Relaxed surfaces of Zn2TiO4 (I-42d)

Miller indices refer to the conventional cell with roughly a = 7.3 Å, c = 6.7 Å. A slab's termination, or an adsorbate's site, needn't be the most stable one. Unless it was free, the lattice is the bulk crystal's, which may come from another functional.

A (101) slab (48 O, 12 Ti and 24 Zn atoms), relaxed in r2SCAN with the first 34 atoms held:
84
Lattice="6.1081 0 0 -2.2087 11.5771 0 0 0 29.5745" pbc="T T F"
Zn 0.263 2.383 11.655
Zn 2.213 8.172 11.655
Zn 2.334 4.908 12.308
Zn -1.824 10.697 12.308
Zn 3.438 0.276 12.961
Zn -0.72 6.065 12.961
O 4.005 4.736 13.321
O -0.154 10.525 13.321
O -0.138 2.429 13.564
O 0.951 5.286 13.631
O 1.812 8.218 13.564
O 2.9 11.074 13.631
O 3.068 1.989 13.842
O -1.091 7.778 13.842
Ti 4.417 3.173 14.167
Ti 0.259 8.962 14.167
Zn 1.368 2.139 14.787
Zn 3.317 7.927 14.787
Ti 1.363 5.367 15.407
Ti 3.313 11.156 15.407
O 0.967 0.48 15.733
O 2.916 6.268 15.733
O 4.627 3.538 15.943
O 0.468 9.327 15.943
O 1.573 3.658 16.011
O 3.522 9.447 16.011
O 4.172 0.469 16.253
O 0.014 6.257 16.253
Zn 4.422 5.37 16.613
Zn 0.263 11.159 16.613
Zn 4.543 2.107 17.266
Zn 0.384 7.896 17.266
Zn 1.489 3.263 17.92
Zn 3.438 9.052 17.92
O -0.124 1.936 8.17
Zn 4.574 3.172 8.215
O 2.099 7.386 8.246
Zn 1.357 3.054 8.498
O 3.901 4.916 8.548
Zn 3.206 8.87 8.473
O 2.697 10.653 8.744
O -0.582 11.108 8.665
O 2.991 2.197 8.782
O 0.903 4.829 8.807
O -1.236 8.054 8.804
Ti 0.15 0.27 9.128
Ti 2.392 5.923 9.116
Zn 0.987 10.76 9.683
Zn -0.739 5.155 9.829
Ti -0.784 8.212 10.475
Ti 3.337 2.333 10.584
O 4.907 3.281 10.678
O 0.797 9.123 10.718
O 0.357 0.579 10.943
O 2.507 6.315 10.926
O 3.495 0.621 11.074
O -0.516 6.492 11.118
O 1.944 3.274 11.29
O 3.911 9.084 11.299
O 0.1 1.957 18.237
O 2.038 7.738 18.308
O 4.034 5.374 18.504
O -0.142 11.161 18.46
O -1.003 8.353 18.636
O 3.162 2.401 18.668
O 1.082 4.884 18.895
O 3.057 10.746 18.878
Ti 0.534 0.377 18.997
Ti 2.458 6.098 19.11
Zn 1.23 10.906 19.737
Zn -0.638 5.223 19.843
Ti 3.716 2.409 20.451
Ti -0.77 8.405 20.465
O 5.196 3.477 20.739
O 0.81 0.723 20.759
O 2.725 6.463 20.803
O 0.789 9.362 20.838
O -0.385 6.789 20.913
O 4.11 0.661 21.008
Zn 0.715 2.694 21.071
Zn 2.229 8.193 21.133
O 2.445 3.099 21.422
O 3.857 9.243 21.394
Zn 3.36 11.045 21.383

A (001) slab (24 O, 6 Ti and 12 Zn atoms), relaxed in r2SCAN:
42
Lattice="7.1274 0 0 0 7.1274 0 0 0 25.3456" pbc="T T F"
O 1.93 7.043 7.319
O 5.196 7.037 7.318
Zn -0.001 7.04 7.485
Ti 3.563 7.04 8.091
O 6.964 1.336 9.116
O 0.163 5.617 9.116
O 3.634 1.446 9.227
O 3.493 5.508 9.227
Zn 5.321 2.191 9.506
Zn 1.805 4.762 9.506
Ti -0.001 7.04 10.209
Zn 2.598 1.692 10.846
O 1.506 3.348 10.789
O 5.62 3.604 10.789
Zn 4.529 5.26 10.846
O 1.574 0.058 11.135
O 5.553 6.894 11.135
Ti 0 3.476 11.833
O 3.708 1.979 12.487
O 3.419 4.973 12.487
Zn 5.346 0.898 12.673
Zn 1.782 6.055 12.673
O 6.983 1.979 12.859
O 0.145 4.973 12.859
Ti 3.564 3.476 13.512
O 1.99 0.058 14.211
O 5.138 6.894 14.211
Zn 0.965 1.692 14.499
Zn 6.162 5.26 14.5
O 2.057 3.348 14.557
O 5.071 3.604 14.556
Ti 3.564 7.04 15.137
Zn 5.37 2.191 15.839
Zn 1.759 4.762 15.839
O 7.057 1.446 16.119
O 0.071 5.508 16.118
O 3.727 1.336 16.229
O 3.401 5.617 16.229
Ti 0 7.04 17.255
Zn 3.564 7.04 17.86
O 1.633 7.043 18.027
O 5.495 7.037 18.027

A (112) slab (32 O, 8 Ti and 16 Zn atoms), relaxed in r2SCAN with the first 24 atoms held:
56
Lattice="6.1081 0 0 0 10.0796 0 0 0 27.0807" pbc="T T F"
Zn 3.766 5.636 11.189
Zn 0.712 6.964 11.189
O 3.395 3.711 11.265
O 0.341 8.888 11.265
Ti 1.691 0 11.564
Ti 4.745 2.52 11.564
O 0.19 3.464 11.723
O 3.244 9.135 11.723
O 3.85 6.231 13.045
O 0.796 6.369 13.045
O 1.278 0.945 13.069
O 4.332 1.575 13.069
Zn 0.591 4.444 13.363
Zn 3.645 8.156 13.363
Zn 5.715 0.596 14.036
Zn 2.661 1.924 14.036
O 2.291 3.849 14.112
O 5.345 8.751 14.112
Ti 3.64 5.04 14.411
Ti 0.586 7.56 14.411
O 5.193 4.095 14.571
O 2.139 8.504 14.571
O 5.799 1.191 15.892
O 2.745 1.329 15.892
O 5.988 6.187 7.399
O 2.802 6.69 7.423
Zn 2.704 4.902 8.042
Zn 5.595 7.867 7.969
O 1.042 8.999 8.335
O 4.309 4.023 8.383
Ti 5.745 5 8.691
Ti 2.549 7.83 8.687
O 1.22 3.984 8.809
O 4.158 8.761 8.814
Zn 0.481 0.566 9.086
O 1.925 1.194 10.212
O 5.174 1.28 10.223
O 5.409 6.043 10.232
O 2.375 6.722 10.182
Zn 1.706 3.144 10.471
Zn 4.68 9.476 10.553
O 3.1 6.047 15.862
O 0.076 6.575 15.899
Zn 5.553 3.06 16.246
Zn 2.367 9.549 16.267
Zn 1.43 5.402 16.524
Zn 4.482 7.165 16.524
O 1.109 3.68 17.071
O 4.016 8.855 17.055
O 4.015 3.665 17.171
Ti 5.458 10.03 17.247
Ti 2.642 2.6 17.27
O 0.819 9.075 17.259
O 5.351 0.793 18.846
O 2.53 1.855 18.92
Zn 0.895 1.284 19.17
